Relaxed structures: P63/mmc Cr2AlC(10-10) on P42/mnm V8N(110)

1 cell of Cr2AlC(10-10) on 1 of V8N(110), with [1-210] along [001]; the film is strained by +4.6% and −2.7% in the plane and +0.6% along its normal. The learned potential PET-MAD placed the film on the substrate, for up to three pairs of terminations. DFT then relaxed up to 6 Å on each side of the interface, with the rest of the substrate held and the rest of the film rigid, and the same atoms of each slab alone.

The interface (10 Al, 10 C, 20 Cr, 4 N and 32 V atoms), relaxed in r2SCAN+rVV10:
76
Lattice="2.9538 0 0 0 12.2649 0 0 0 38.4" pbc="T T F"
V 0.003 6.124 6.918
N 2.946 12.264 7.878
V 1.479 4.168 8.039
V 1.478 8.097 8.037
N 1.478 6.133 8.129
V 1.469 1.303 8.226
V 1.472 10.957 8.222
V 0.001 6.136 9.489
V 2.953 3.012 9.638
V 2.953 9.249 9.637
V 0.001 12.262 9.929
V 1.478 4.549 11.048
V 1.478 7.716 11.05
V 1.477 1.572 11.194
V 1.478 10.691 11.195
V 0 6.132 12.253
V 0 3.141 12.594
V 0 9.124 12.594
V 0 0 12.796
N 1.477 0.002 14.178
V 1.477 1.916 14.176
V 1.477 4.754 14.18
N 0 6.145 14.154
V 1.477 7.539 14.192
V 1.477 10.348 14.185
V 0 0.02 15.575
V 0.001 3.133 15.738
V 0.001 9.129 15.796
V 0.001 6.169 16.048
V 1.478 10.712 17.118
V 1.478 1.696 17.164
V 1.478 4.537 17.189
V 1.478 7.677 17.363
V 0.002 0.249 18.39
Cr 0.002 5.757 18.813
V 0.002 9.302 18.808
V 0.002 3.096 19.097
C 1.479 4.471 19.237
Cr 1.479 11.06 19.81
Al 1.479 7.361 19.949
C 0.002 12.235 20.397
Cr 1.479 1.057 21.085
Cr 1.479 4.985 21.099
Al 1.479 9.273 21.48
Al 0.002 3.051 21.902
Cr 0.002 7.133 22.017
Cr 0.002 11.293 22.076
C 1.479 0.113 22.797
C 1.479 6.08 22.764
Cr 0.002 1.095 23.629
Cr 0.003 5.077 23.58
Al 0.002 9.191 23.72
Al 1.479 3.089 24.39
Cr 1.48 7.144 24.398
Cr 1.479 11.267 24.401
C 0.001 0.006 25.239
C 0.003 6.142 25.238
Cr 1.479 1.03 26.036
Cr 1.482 5.12 26.039
Al 1.478 9.203 26.05
Al 0.001 3.07 26.795
Cr 0.003 7.219 26.837
Cr 0.002 11.195 26.837
C 1.481 6.205 27.656
C 1.479 12.206 27.655
Cr 0.002 0.978 28.468
Cr 0.005 5.167 28.466
Al 0 9.208 28.571
Al 1.478 3.069 29.139
Cr 1.479 7.142 29.28
Cr 1.48 11.27 29.276
C 2.953 6.23 30.215
C 0.003 12.178 30.218
Cr 1.48 1.081 30.649
Cr 1.477 5.056 30.643
Al 0.002 3.071 31.545

The slab of P42/mnm V8N(110) alone (4 N and 32 V atoms), relaxed in r2SCAN+rVV10:
36
Lattice="2.9538 0 0 0 12.2649 0 0 0 25.6" pbc="T T F"
V 0.003 6.124 7.005
N 2.946 12.264 7.965
V 1.479 4.168 8.126
V 1.478 8.097 8.124
N 1.478 6.133 8.216
V 1.469 1.303 8.313
V 1.472 10.957 8.309
V 0.001 6.136 9.576
V 2.953 3.012 9.725
V 2.953 9.249 9.724
V 0.001 12.262 10.016
V 1.478 4.549 11.135
V 1.478 7.716 11.137
V 1.477 1.572 11.281
V 1.478 10.691 11.282
V 0 6.132 12.34
V 0 3.141 12.681
V 0 9.124 12.681
V 0 0 12.883
V 1.477 1.92 14.236
V 1.477 10.345 14.236
N 1.477 0 14.251
V 1.477 4.747 14.29
N 0 6.133 14.262
V 1.477 7.518 14.29
V 0 0 15.634
V 0 3.154 15.825
V 0 9.111 15.825
V 0 6.133 16.194
V 1.476 1.563 17.185
V 1.476 10.702 17.185
V 1.477 4.503 17.432
V 1.477 7.763 17.432
V 2.952 -0.001 18.425
V 2.953 2.891 18.573
V 2.953 9.373 18.574

The strained slab of P63/mmc Cr2AlC(10-10) alone (10 Al, 10 C and 20 Cr atoms), relaxed in r2SCAN+rVV10:
40
Lattice="2.9538 0 0 0 12.2649 0 0 0 25.92" pbc="T T F"
Al 0.003 9.238 6.606
Cr 1.48 7.261 7.514
Cr 1.48 11.215 7.514
C 0.003 0.106 7.976
C 0.004 6.106 7.976
Cr 1.48 1.039 8.911
Cr 1.48 5.172 8.91
Al 1.48 9.238 9.046
Al 0.003 3.105 9.563
Cr 0.004 7.179 9.726
Cr 0.003 11.297 9.726
C 1.48 0.092 10.526
C 1.481 6.119 10.525
Cr 0.003 1.102 11.368
Cr 0.004 5.109 11.369
Al 0.003 9.238 11.388
Al 1.48 3.106 12.097
Cr 1.481 7.195 12.148
Cr 1.48 11.281 12.149
C 0.002 0.038 12.973
C 0.004 6.174 12.972
Cr 1.48 1.062 13.771
Cr 1.483 5.152 13.773
Al 1.479 9.235 13.784
Al 0.002 3.102 14.529
Cr 0.004 7.251 14.572
Cr 0.003 11.227 14.572
C 1.482 6.237 15.39
C 1.48 12.238 15.389
Cr 0.003 1.011 16.203
Cr 0.006 5.199 16.2
Al 0.001 9.24 16.305
Al 1.479 3.101 16.874
Cr 1.48 7.174 17.014
Cr 1.481 11.302 17.01
C 0 6.262 17.95
C 0.004 12.21 17.952
Cr 1.481 1.113 18.383
Cr 1.478 5.088 18.377
Al 0.003 3.103 19.279

The interface (10 Al, 10 C, 20 Cr, 4 N and 32 V atoms), relaxed in r2SCAN+rVV10:
76
Lattice="2.9538 0 0 0 12.2649 0 0 0 38.4" pbc="T T F"
V 2.953 2.817 7.309
V 0.004 9.435 7.306
V 0.001 12.259 7.379
V 1.477 4.472 8.503
V 1.479 7.788 8.5
V 1.48 1.519 8.726
V 1.48 10.739 8.724
V 2.953 6.132 9.684
V 0.002 3.144 10.079
V 0.002 9.121 10.077
V 0 12.263 10.274
V 1.474 4.758 11.624
N 2.951 6.133 11.62
V 1.476 7.51 11.625
N 1.478 -0.001 11.665
V 1.477 1.921 11.668
V 1.478 10.343 11.668
V 0 0 13.018
V 0 3.141 13.219
V 0 9.124 13.219
V 2.952 6.134 13.576
V 1.475 1.617 14.55
V 1.475 10.649 14.551
V 1.474 4.586 14.856
V 1.474 7.684 14.857
V 2.949 0.001 15.763
V 2.95 3.106 16.189
V 2.95 9.165 16.192
V 2.949 6.135 16.591
V 1.472 1.345 17.297
V 1.472 10.926 17.301
N 2.949 0.004 17.977
N 1.472 6.136 17.974
V 1.472 4.116 18.128
V 1.472 8.155 18.129
Cr 2.948 2.037 19.081
Cr 2.948 10.239 19.089
V 2.949 6.135 19.279
Al 1.471 0.007 19.549
C 1.471 3.106 19.904
C 1.472 9.165 19.905
Cr 2.948 4.113 20.655
Cr 2.948 8.154 20.653
Al 1.471 6.132 21.543
Al 2.948 12.262 21.54
Cr 1.471 2.078 21.573
Cr 1.471 10.185 21.579
C 2.948 3.107 22.377
C 2.948 9.153 22.378
Cr 1.471 4.114 23.211
Cr 1.472 8.146 23.212
Al 1.471 12.262 23.561
Cr 2.947 2.059 24.002
Al 2.948 6.13 24.009
Cr 2.948 10.2 24.003
C 1.47 3.063 24.864
C 1.472 9.198 24.863
Cr 2.948 4.086 25.661
Cr 2.951 8.176 25.663
Al 2.946 12.26 25.674
Al 1.47 6.126 26.42
Cr 1.471 1.986 26.462
Cr 1.472 10.276 26.462
C 2.948 2.997 27.279
C 2.95 9.261 27.28
Cr 1.471 4.035 28.093
Cr 1.474 8.223 28.09
Al 1.469 -0.001 28.195
Al 2.947 6.126 28.764
Cr 2.949 2.061 28.9
Cr 2.947 10.199 28.904
C 1.472 2.97 29.842
C 1.468 9.287 29.84
Cr 2.949 4.138 30.274
Cr 2.946 8.112 30.267
Al 1.471 6.127 31.17

The slab of P42/mnm V8N(110) alone (4 N and 32 V atoms), relaxed in r2SCAN+rVV10:
36
Lattice="2.9538 0 0 0 12.2649 0 0 0 25.6" pbc="T T F"
V 2.953 2.817 7.011
V 0.004 9.435 7.008
V 0.001 12.259 7.081
V 1.477 4.472 8.205
V 1.479 7.788 8.201
V 1.48 1.519 8.427
V 1.48 10.739 8.425
V 2.953 6.132 9.385
V 0.002 3.144 9.78
V 0.002 9.121 9.779
V 0 12.263 9.976
V 1.474 4.758 11.326
N 2.951 6.133 11.322
V 1.476 7.51 11.326
N 1.478 -0.001 11.367
V 1.477 1.921 11.37
V 1.478 10.343 11.369
V 0 0 12.719
V 0 3.141 12.921
V 0 9.124 12.921
V 2.952 6.133 13.232
V 1.478 1.571 14.346
V 1.478 10.693 14.346
V 1.476 4.536 14.443
V 1.476 7.73 14.443
V 0.002 0 15.612
V 0.001 3.013 15.886
V 0.001 9.252 15.886
V 0 6.133 16.008
V 1.479 1.283 17.341
V 1.479 10.984 17.341
N 1.477 6.133 17.401
V 1.478 4.161 17.452
V 1.478 8.105 17.452
N 0.002 0.001 17.677
V 0.001 6.133 18.588

The interface (10 Al, 10 C, 20 Cr, 4 N and 32 V atoms), relaxed in r2SCAN+rVV10:
76
Lattice="2.9538 0 0 0 12.2649 0 0 0 38.4" pbc="T T F"
V 2.949 12.257 6.824
V 1.478 1.515 7.993
V 1.474 4.389 7.963
V 1.476 7.866 7.965
V 1.475 10.748 7.994
V 2.952 6.128 8.998
V 0.001 3.131 9.389
V 0 9.13 9.389
V 2.952 0.003 9.585
V 1.475 4.754 10.906
N 2.952 6.134 10.918
V 1.476 7.513 10.905
V 1.476 1.908 10.953
V 1.477 10.354 10.953
N 1.476 12.263 10.996
V 2.952 -0.001 12.361
V 0 3.141 12.51
V 0 9.124 12.51
V 0 6.132 12.851
V 1.476 1.607 13.93
V 1.476 10.655 13.93
V 1.476 4.572 14.085
V 1.477 7.689 14.085
V 2.953 12.261 15.066
V 2.953 3.011 15.461
V 2.953 9.247 15.461
V 2.953 6.129 15.736
V 1.476 1.359 16.94
V 1.476 10.897 16.939
V 1.476 4.236 17.014
V 1.476 8.019 17.013
N 2.953 12.26 17.006
N 1.476 6.128 17.244
V 2.953 3.037 18.509
V 2.953 6.128 18.534
V 2.953 9.217 18.507
Al 2.953 12.258 18.923
Cr 1.476 1.782 19.961
Cr 1.476 10.468 19.96
C 2.953 2.956 20.539
C 2.953 9.293 20.538
Cr 1.476 4.053 21.203
Cr 1.476 8.196 21.201
Al 1.476 12.257 21.633
Al 2.953 6.125 21.815
Cr 2.953 2.054 22.229
Cr 2.953 10.194 22.229
C 1.476 3.173 22.92
C 1.476 9.075 22.919
Cr 2.953 4.165 23.744
Cr 2.953 8.084 23.744
Al 2.952 12.257 23.886
Cr 1.475 2.069 24.535
Al 1.476 6.125 24.513
Cr 1.476 10.18 24.533
C 2.952 3.057 25.377
C 0 9.193 25.376
Cr 1.476 4.08 26.175
Cr 1.478 8.17 26.177
Al 1.474 12.254 26.188
Al 2.951 6.12 26.933
Cr 2.953 1.981 26.976
Cr 2.954 10.27 26.976
C 1.476 2.992 27.793
C 1.478 9.256 27.794
Cr 2.952 4.029 28.607
Cr 0.002 8.218 28.604
Al 2.951 12.259 28.709
Al 1.475 6.12 29.278
Cr 1.476 2.055 29.414
Cr 1.475 10.193 29.418
C 2.953 2.964 30.356
C 2.95 9.281 30.354
Cr 1.477 4.132 30.787
Cr 1.474 8.106 30.781
Al 2.952 6.122 31.684

The slab of P42/mnm V8N(110) alone (4 N and 32 V atoms), relaxed in r2SCAN+rVV10:
36
Lattice="2.9538 0 0 0 12.2649 0 0 0 25.6" pbc="T T F"
V 2.949 12.257 7.002
V 1.474 4.389 8.141
V 1.476 7.866 8.142
V 1.478 1.515 8.171
V 1.475 10.748 8.172
V 2.952 6.128 9.176
V 0.001 3.131 9.567
V 0 9.13 9.567
V 2.952 0.003 9.763
V 1.476 1.908 11.131
V 1.475 4.754 11.084
N 2.952 6.134 11.096
V 1.476 7.513 11.083
V 1.477 10.354 11.131
N 1.476 12.263 11.173
V 2.952 -0.001 12.539
V 0 3.141 12.688
V 0 9.124 12.688
V 0 6.132 13.029
V 1.477 1.556 14.129
V 1.477 10.711 14.13
V 1.477 4.536 14.211
V 1.477 7.73 14.21
V 0.001 0.002 15.404
V 0.001 2.941 15.624
V 0.001 9.327 15.623
V 0.002 6.132 15.819
V 1.478 1.335 17.209
V 1.479 4.188 17.192
N 1.479 6.134 17.233
V 1.479 8.08 17.186
V 1.478 10.933 17.214
N 0.001 0 17.455
V 0.002 6.141 18.446
V 0.001 3.16 18.61
V 0.001 9.094 18.614
